Relaxed structures: Pm-3m Sr3BiN(110) on P3221 SiO2(10-10)

2 cells of Sr3BiN(110) on 3 of SiO2(10-10), with [001] along [0001]; the film is strained by +3.3% and −0.8% in the plane and −0.4% along its normal. The learned potential PET-MAD placed the film on the substrate, for up to three pairs of terminations. DFT then relaxed up to 6 Å on each side of the interface, with the rest of the substrate held and the rest of the film rigid, and the same atoms of each slab alone.

The interface (12 Bi, 12 N, 90 O, 45 Si and 36 Sr atoms), relaxed in r2SCAN+rVV10:
195
Lattice="0 5.3827 0 -14.622 0 0 0 0 56" pbc="T T F"
O -13.638 3.945 6.824
O -8.764 3.945 6.824
O -3.89 3.945 6.824
O -11.87 0.761 7.062
O -6.996 0.761 7.062
O -2.122 0.761 7.062
Si -13.154 5.165 7.613
Si -8.28 5.165 7.613
Si -3.406 5.165 7.613
Si -10.784 1.584 7.831
Si -5.91 1.584 7.831
Si -1.036 1.584 7.831
O -14.216 1.032 7.92
O -9.342 1.032 7.92
O -4.468 1.032 7.92
O -11.064 2.802 8.775
O -6.19 2.802 8.775
O -1.316 2.802 8.775
O -12.652 4.863 9.178
O -7.778 4.863 9.178
O -2.904 4.863 9.178
Si -11.986 3.586 9.873
Si -7.112 3.586 9.873
Si -2.238 3.586 9.873
O -12.996 2.469 10.448
O -8.122 2.469 10.448
O -3.248 2.469 10.448
O -11.05 4.16 11.059
O -6.176 4.16 11.059
O -1.302 4.16 11.059
O -10.09 1.18 11.582
O -5.216 1.18 11.582
O -0.342 1.18 11.582
Si -13.493 1.802 11.827
Si -8.619 1.802 11.827
Si -3.745 1.802 11.827
Si -11.053 0 12.128
Si -6.179 0 12.128
Si -1.305 0 12.128
O -12.53 0.604 12.354
O -7.656 0.604 12.354
O -2.782 0.604 12.354
O -13.515 2.984 12.922
O -8.641 2.984 12.922
O -3.767 2.984 12.922
O -10.51 4.779 13.52
O -5.636 4.779 13.52
O -0.762 4.779 13.52
Si -14.449 3.588 14.089
Si -9.575 3.588 14.089
Si -4.701 3.588 14.089
O -10.51 2.398 14.657
O -5.636 2.398 14.657
O -0.762 2.398 14.657
O -13.515 4.193 15.255
O -8.641 4.193 15.255
O -3.767 4.193 15.255
O -12.53 1.19 15.823
O -7.656 1.19 15.823
O -2.782 1.19 15.823
Si -11.053 1.794 16.049
Si -6.179 1.794 16.049
Si -1.305 1.794 16.049
Si -13.49 0 16.349
Si -8.616 0 16.349
Si -3.742 0 16.349
O -10.093 0.604 16.575
O -5.219 0.604 16.575
O -0.345 0.604 16.575
O -11.078 2.984 17.143
O -6.204 2.984 17.143
O -1.33 2.984 17.143
O -12.947 4.779 17.741
O -8.073 4.779 17.741
O -3.199 4.779 17.741
Si -12.012 3.588 18.31
Si -7.138 3.588 18.31
Si -2.264 3.588 18.31
O -12.947 2.398 18.878
O -8.073 2.398 18.878
O -3.199 2.398 18.878
O -11.078 4.193 19.476
O -6.204 4.193 19.476
O -1.33 4.193 19.476
O -10.093 1.19 20.044
O -5.219 1.19 20.044
O -0.345 1.19 20.044
Si -13.49 1.794 20.27
Si -8.616 1.794 20.27
Si -3.742 1.794 20.27
Si -11.053 0 20.57
Si -6.179 0 20.57
Si -1.305 0 20.57
O -12.53 0.604 20.796
O -7.656 0.604 20.796
O -2.782 0.604 20.796
O -13.515 2.984 21.364
O -8.641 2.984 21.364
O -3.767 2.984 21.364
O -5.583 4.812 21.95
O -0.777 4.729 21.953
O -10.445 4.831 21.955
Si -14.54 3.485 22.527
Si -9.62 3.553 22.477
Si -4.685 3.621 22.563
O -10.645 2.364 22.798
O -0.832 2.282 23.102
O -5.713 2.604 23.292
O -12.359 0.611 23.563
O -7.476 0.864 23.818
O -8.752 3.969 23.762
O -3.775 4.192 23.76
O -13.802 3.944 23.879
Si -11.133 1.523 24.063
O -2.527 0.94 24.322
Si -6.325 1.754 24.512
Si -1.176 1.753 24.609
Si -13.294 5.25 24.636
Si -8.521 5.322 24.617
O -9.923 0.717 24.769
Si -3.667 5.357 24.875
O -14.542 0.802 25.149
O -5.105 0.776 25.061
O -11.841 2.459 25.14
O -1.522 2.857 25.738
O -7.073 2.485 25.801
O -12.326 4.856 25.911
O -7.815 4.936 26.041
Si -11.462 3.458 26.34
O -9.82 3.483 26.316
O -3.241 4.786 26.327
Si -8.196 3.446 26.71
Si -2.541 3.371 26.975
O -3.839 2.514 27.331
Sr -5.463 0.712 27.662
O -12.124 2.954 27.661
Sr -13.329 0.808 27.933
Bi -0.925 3.476 29.203
Bi -7.89 3.195 29.305
Sr -4.407 3.281 29.707
N -4.59 0.378 29.814
N -11.992 0.517 29.889
Sr -11.818 3.349 29.894
Sr -9.761 0.595 30.845
Sr -2.47 0.654 30.902
Sr -6.25 0.531 31.49
Sr -13.575 0.583 31.66
N -8.432 0.557 33.077
N -1.115 0.561 33.139
Sr -8.469 3.265 33.237
Sr -1.231 3.296 33.205
Bi -4.815 3.224 33.262
Bi -12.103 3.26 33.327
Sr -13.963 0.572 34.986
Sr -10.308 0.572 34.986
Sr -6.652 0.572 34.986
Sr -2.997 0.572 34.986
N -12.136 0.572 36.82
N -4.825 0.572 36.82
Sr -12.136 3.264 36.82
Bi -8.48 3.264 36.82
Sr -4.825 3.264 36.82
Bi -1.169 3.264 36.82
Sr -13.963 0.572 38.654
Sr -10.308 0.572 38.654
Sr -6.652 0.572 38.654
Sr -2.997 0.572 38.654
N -8.48 0.572 40.488
N -1.169 0.572 40.488
Bi -12.136 3.264 40.488
Sr -8.48 3.264 40.488
Bi -4.825 3.264 40.488
Sr -1.169 3.264 40.488
Sr -13.963 0.572 42.322
Sr -10.308 0.572 42.322
Sr -6.652 0.572 42.322
Sr -2.997 0.572 42.322
N -12.136 0.572 44.155
N -4.825 0.572 44.155
Sr -12.136 3.264 44.155
Bi -8.48 3.264 44.155
Sr -4.825 3.264 44.155
Bi -1.169 3.264 44.155
Sr -10.159 0.571 45.79
Sr -2.848 0.571 45.79
Sr -13.797 0.573 46.223
Sr -6.486 0.573 46.223
Bi -11.976 3.268 47.718
Bi -4.665 3.268 47.718
N -8.648 0.57 47.783
N -1.337 0.57 47.783
Sr -8.288 3.267 47.811
Sr -0.977 3.267 47.811
Sr -10.486 0.575 49.212
Sr -3.175 0.575 49.212

The strained slab of Pm-3m Sr3BiN(110) alone (12 Bi, 12 N and 36 Sr atoms), relaxed in r2SCAN+rVV10:
60
Lattice="0 5.3827 0 -14.622 0 0 0 0 34.56" pbc="T T F"
Sr -14.232 0.568 6.729
Sr -6.921 0.566 6.729
N -12.372 0.569 8.166
N -5.061 0.557 8.166
Sr -12.017 3.256 8.159
Bi -8.347 3.257 8.214
Sr -4.705 3.265 8.159
Bi -1.037 3.259 8.214
Sr -10.169 0.565 9.703
Sr -2.859 0.569 9.704
Sr -13.847 0.566 10.158
Sr -6.537 0.567 10.159
N -8.549 0.568 11.765
N -1.238 0.566 11.765
Bi -12.136 3.258 11.792
Sr -8.568 3.255 11.782
Bi -4.825 3.257 11.792
Sr -1.256 3.258 11.783
Sr -14.032 0.565 13.599
Sr -10.376 0.565 13.599
Sr -6.721 0.565 13.599
Sr -3.065 0.565 13.599
N -12.204 0.565 15.433
N -4.893 0.565 15.433
Sr -12.204 3.256 15.433
Bi -8.548 3.256 15.433
Sr -4.893 3.256 15.433
Bi -1.237 3.256 15.433
Sr -14.032 0.565 17.267
Sr -10.376 0.565 17.267
Sr -6.721 0.565 17.267
Sr -3.065 0.565 17.267
N -8.548 0.565 19.101
N -1.237 0.565 19.101
Bi -12.204 3.256 19.101
Sr -8.548 3.256 19.101
Bi -4.893 3.256 19.101
Sr -1.237 3.256 19.101
Sr -14.032 0.565 20.935
Sr -10.376 0.565 20.935
Sr -6.721 0.565 20.935
Sr -3.065 0.565 20.935
N -12.204 0.565 22.768
N -4.893 0.565 22.768
Sr -12.204 3.256 22.768
Bi -8.548 3.256 22.768
Sr -4.893 3.256 22.768
Bi -1.237 3.256 22.768
Sr -10.227 0.564 24.403
Sr -2.916 0.564 24.403
Sr -13.865 0.566 24.836
Sr -6.554 0.566 24.836
Bi -12.044 3.261 26.331
Bi -4.733 3.261 26.331
N -8.716 0.562 26.396
N -1.405 0.562 26.396
Sr -8.356 3.26 26.424
Sr -1.045 3.26 26.424
Sr -10.554 0.568 27.825
Sr -3.243 0.568 27.825

The interface (12 Bi, 12 N, 90 O, 45 Si and 36 Sr atoms), relaxed in r2SCAN+rVV10:
195
Lattice="0 5.3827 0 -14.622 0 0 0 0 57.6" pbc="T T F"
O -10.149 4.505 6.776
O -5.275 4.505 6.776
O -0.401 4.505 6.776
Si -9.779 3.753 8.027
Si -4.905 3.753 8.027
Si -0.031 3.753 8.027
O -10.487 2.419 8.569
O -5.613 2.419 8.569
O -0.739 2.419 8.569
O -13.547 4.196 9.123
O -8.673 4.196 9.123
O -3.799 4.196 9.123
O -12.494 1.178 9.713
O -7.62 1.178 9.713
O -2.746 1.178 9.713
Si -11.027 1.794 9.959
Si -6.153 1.794 9.959
Si -1.279 1.794 9.959
Si -13.462 5.38 10.235
Si -8.588 5.38 10.235
Si -3.714 5.38 10.235
O -10.067 0.599 10.466
O -5.193 0.599 10.466
O -0.319 0.599 10.466
O -11.06 2.972 11.062
O -6.186 2.972 11.062
O -1.312 2.972 11.062
O -12.926 4.76 11.618
O -8.052 4.76 11.618
O -3.178 4.76 11.618
Si -12.003 3.579 12.222
Si -7.129 3.579 12.222
Si -2.255 3.579 12.222
O -12.946 2.396 12.786
O -8.072 2.396 12.786
O -3.198 2.396 12.786
O -11.078 4.193 13.387
O -6.204 4.193 13.387
O -1.33 4.193 13.387
O -10.093 1.19 13.955
O -5.219 1.19 13.955
O -0.345 1.19 13.955
Si -13.49 1.794 14.181
Si -8.616 1.794 14.181
Si -3.742 1.794 14.181
Si -11.053 0 14.481
Si -6.179 0 14.481
Si -1.305 0 14.481
O -12.53 0.604 14.707
O -7.656 0.604 14.707
O -2.782 0.604 14.707
O -13.515 2.984 15.275
O -8.641 2.984 15.275
O -3.767 2.984 15.275
O -10.51 4.779 15.873
O -5.636 4.779 15.873
O -0.762 4.779 15.873
Si -14.449 3.588 16.441
Si -9.575 3.588 16.441
Si -4.701 3.588 16.441
O -10.51 2.398 17.01
O -5.636 2.398 17.01
O -0.762 2.398 17.01
O -13.515 4.193 17.608
O -8.641 4.193 17.608
O -3.767 4.193 17.608
O -12.53 1.19 18.176
O -7.656 1.19 18.176
O -2.782 1.19 18.176
Si -11.053 1.794 18.402
Si -6.179 1.794 18.402
Si -1.305 1.794 18.402
Si -13.49 0 18.702
Si -8.616 0 18.702
Si -3.742 0 18.702
O -10.093 0.604 18.928
O -5.219 0.604 18.928
O -0.345 0.604 18.928
O -11.078 2.984 19.496
O -6.204 2.984 19.496
O -1.33 2.984 19.496
O -12.947 4.779 20.094
O -8.073 4.779 20.094
O -3.199 4.779 20.094
Si -12.012 3.588 20.662
Si -7.138 3.588 20.662
Si -2.264 3.588 20.662
O -12.947 2.398 21.231
O -8.073 2.398 21.231
O -3.199 2.398 21.231
O -11.078 4.193 21.829
O -6.204 4.193 21.829
O -1.33 4.193 21.829
O -10.093 1.19 22.397
O -5.219 1.19 22.397
O -0.345 1.19 22.397
Si -13.49 1.794 22.623
Si -8.616 1.794 22.623
Si -3.742 1.794 22.623
Si -11.07 0.022 22.886
Si -6.167 5.382 22.927
Si -1.284 5.353 22.952
O -12.552 0.589 23.116
O -7.647 0.607 23.147
O -2.756 0.608 23.16
O -13.501 2.986 23.657
O -3.782 2.929 23.781
O -8.659 2.983 23.781
O -0.773 4.64 24.345
O -5.538 4.835 24.301
O -10.485 4.903 24.273
Si -14.244 3.627 24.905
Si -9.587 3.735 24.897
Si -4.537 3.751 24.955
O -10.674 2.609 25.387
O -13.054 4.514 25.527
O -0.049 2.412 25.934
O -5.431 2.832 25.906
O -3.386 4.469 25.859
O -8.933 4.502 26.19
O -7.196 1.017 26.371
Si -10.965 2.259 26.93
O -1.919 0.945 26.98
Si -5.939 1.809 27.044
Si -12.648 4.903 27.015
O -11.87 0.928 27.114
Si -3.266 0.026 27.185
Si -8.451 0.391 27.241
Si -0.388 1.453 27.234
O -4.646 0.833 27.348
O -9.503 1.804 27.51
O -11.765 3.603 27.594
O -14.151 5.38 27.585
O -6.409 2.41 28.441
O -0.172 2.241 28.587
Sr -8.347 3.525 29.239
Sr -1.094 4.237 29.387
Sr -6.187 1.242 30.55
Sr -13.627 1.564 30.619
N -13.94 4.222 31.135
N -6.622 4.04 31.183
Bi -10.021 1.354 31.315
Bi -2.7 1.377 31.276
Sr -4.576 4.022 32.633
Sr -11.886 4.153 32.589
Sr -8.248 4.079 32.9
Sr -0.914 4.142 32.96
Sr -10.186 1.404 34.701
Sr -2.906 1.39 34.706
N -10.177 4.083 34.739
N -2.86 4.068 34.742
Bi -13.814 1.412 34.754
Bi -6.499 1.386 34.792
Sr -11.996 4.084 36.51
Sr -8.341 4.084 36.51
Sr -4.685 4.084 36.51
Sr -1.03 4.084 36.51
Sr -13.824 1.393 38.344
Bi -10.168 1.393 38.344
Sr -6.513 1.393 38.344
Bi -2.858 1.393 38.344
N -13.824 4.084 38.344
N -6.513 4.084 38.344
Sr -11.996 4.084 40.178
Sr -8.341 4.084 40.178
Sr -4.685 4.084 40.178
Sr -1.03 4.084 40.178
Bi -13.824 1.393 42.012
Sr -10.168 1.393 42.012
Bi -6.513 1.393 42.012
Sr -2.858 1.393 42.012
N -10.168 4.084 42.012
N -2.858 4.084 42.012
Sr -11.996 4.084 43.846
Sr -8.341 4.084 43.846
Sr -4.685 4.084 43.846
Sr -1.03 4.084 43.846
Sr -13.824 1.393 45.679
Bi -10.168 1.393 45.679
Sr -6.513 1.393 45.679
Bi -2.858 1.393 45.679
N -13.824 4.084 45.679
N -6.513 4.084 45.679
Sr -11.848 4.083 47.314
Sr -4.537 4.083 47.314
Sr -8.174 4.085 47.747
Sr -0.863 4.085 47.747
Bi -13.665 1.397 49.242
Bi -6.354 1.397 49.242
Sr -9.976 1.396 49.335
Sr -2.666 1.396 49.335
N -10.336 4.081 49.307
N -3.025 4.081 49.307
Sr -12.174 4.087 50.736
Sr -4.863 4.087 50.736
